Relaxed surfaces of AgSbNa2 (Cmcm)

Miller indices refer to the conventional cell with roughly a = 9.2 Å, b = 7.9 Å, c = 5.8 Å. A slab's termination, or an adsorbate's site, needn't be the most stable one. Unless it was free, the lattice is the bulk crystal's, which may come from another functional.

A (110) slab (6 Ag, 12 Na and 6 Sb atoms), relaxed in r2SCAN:
24
Lattice="5.7373 0 0 0 6.0823 0 0 0 32.5105" pbc="T T F"
Na 4.303 5.545 7.822
Sb 4.303 2.46 8.48
Na 1.434 3.58 9.306
Ag 2.882 0.992 10.29
Ag 5.724 0.992 10.29
Na 4.303 3.943 11.312
Sb 1.434 5.508 11.95
Na 1.434 2.412 13.105
Na 4.303 0.369 13.409
Sb 4.303 3.36 14.519
Na 1.434 4.927 15.195
Ag 0 1.861 16.255
Ag 2.869 1.861 16.255
Na 4.303 4.877 17.315
Sb 1.434 0.362 17.992
Na 1.434 3.353 19.101
Na 4.303 1.31 19.405
Sb 4.303 4.296 20.56
Na 1.434 5.861 21.199
Ag 0.013 2.73 22.221
Ag 2.856 2.73 22.221
Na 4.303 0.143 23.204
Sb 1.434 1.262 24.03
Na 1.434 4.26 24.689

A (100) slab (6 Ag, 12 Na and 6 Sb atoms), relaxed in r2SCAN:
24
Lattice="5.7373 0 0 0 7.9163 0 0 0 27.3312" pbc="T T F"
Na 1.434 2.622 7.628
Na 4.303 5.294 7.628
Ag 0 0 9.04
Ag 2.869 0 9.04
Sb 4.303 2.297 8.992
Sb 1.434 5.619 8.992
Na 1.434 2.839 10.74
Na 4.303 5.077 10.74
Na 4.303 1.176 12.001
Na 1.434 6.74 12.001
Sb 1.434 1.659 13.666
Ag 0 3.958 13.666
Ag 2.869 3.958 13.666
Sb 4.303 6.258 13.666
Na 4.303 1.176 15.33
Na 1.434 6.74 15.33
Na 1.434 2.839 16.592
Na 4.303 5.077 16.592
Ag 0 0 18.292
Ag 2.869 0 18.292
Sb 4.303 2.297 18.339
Sb 1.434 5.619 18.339
Na 1.434 2.622 19.704
Na 4.303 5.294 19.704

A (310) slab (8 Ag, 16 Na and 8 Sb atoms), relaxed in r2SCAN with the first 16 atoms held:
32
Lattice="5.7373 0 0 0 12.7409 0 0 0 25.092" pbc="T T F"
Sb 4.303 0.124 10.279
Na 4.303 7.542 10.593
Na 4.303 3.366 10.776
Ag 0 10.726 11.111
Ag 2.869 10.726 11.111
Na 1.434 5.345 11.447
Na 1.434 1.169 11.63
Sb 1.434 8.587 11.943
Sb 4.303 5.487 13.149
Na 4.303 0.164 13.462
Na 4.303 8.729 13.645
Ag 0 3.348 13.981
Ag 2.869 3.348 13.981
Na 1.434 10.708 14.316
Na 1.434 6.532 14.499
Sb 1.434 1.209 14.813
Sb 4.303 7.471 7.406
Na 4.303 2.694 7.665
Ag 2.877 5.397 8.365
Ag 5.728 5.397 8.365
Na 4.303 10.304 8.387
Na 1.434 8.076 8.628
Na 1.434 0.155 8.785
Sb 1.434 3.205 9.061
Sb 4.303 10.868 16.031
Na 4.303 1.177 16.307
Na 4.303 5.998 16.464
Na 1.434 3.77 16.705
Ag 0.009 8.677 16.727
Ag 2.86 8.677 16.727
Na 1.434 11.379 17.427
Sb 1.434 6.603 17.686
